Relaxed crystal structures

HfTa5C4 (C2/m), relaxed in r2SCAN:
{"group": "C2/m", "cell": {"a": 13.739, "b": 3.132, "c": 6.286, "beta": 103.97}, "sites": [["Hf", "2a", 0, 0, 0], ["Ta", "2c", 0, 0, 0.5], ["Ta", "4i", 0.332, 0, 0.672], ["Ta", "4i", 0.3347, 0, 0.1577], ["C", "4i", 0.169, 0, 0.086], ["C", "4i", 0.496, 0, 0.7401]]}

HfTaC2 (P4/mmm), relaxed in r2SCAN:
{"group": "P4/mmm", "cell": {"a": 3.216, "c": 4.529}, "sites": [["Hf", "1a", 0, 0, 0], ["Ta", "1d", 0.5, 0.5, 0.5], ["C", "1c", 0.5, 0.5, 0], ["C", "1b", 0, 0, 0.5]]}

HfTa2 (P63/mmc), relaxed in r2SCAN:
{"group": "P6_3/mmc", "cell": {"a": 5.537, "c": 8.902}, "sites": [["Hf", "4f", "1/3", "2/3", 0.0631], ["Ta", "2a", 0, 0, 0], ["Ta", "6h", 0.8292, 0.6584, 0.25]]}

Ta6C5 (C2/m), relaxed in r2SCAN:
{"group": "C2/m", "cell": {"a": 13.628, "b": 3.132, "c": 6.322, "beta": 103.49}, "sites": [["Ta", "4i", 0.1672, 0, 0.5799], ["Ta", "4i", 0.1703, 0, 0.0885], ["Ta", "4i", 0.4982, 0, 0.2566], ["C", "2c", 0, 0, 0.5], ["C", "4i", 0.3325, 0, 0.1655], ["C", "4i", 0.3347, 0, 0.668]]}
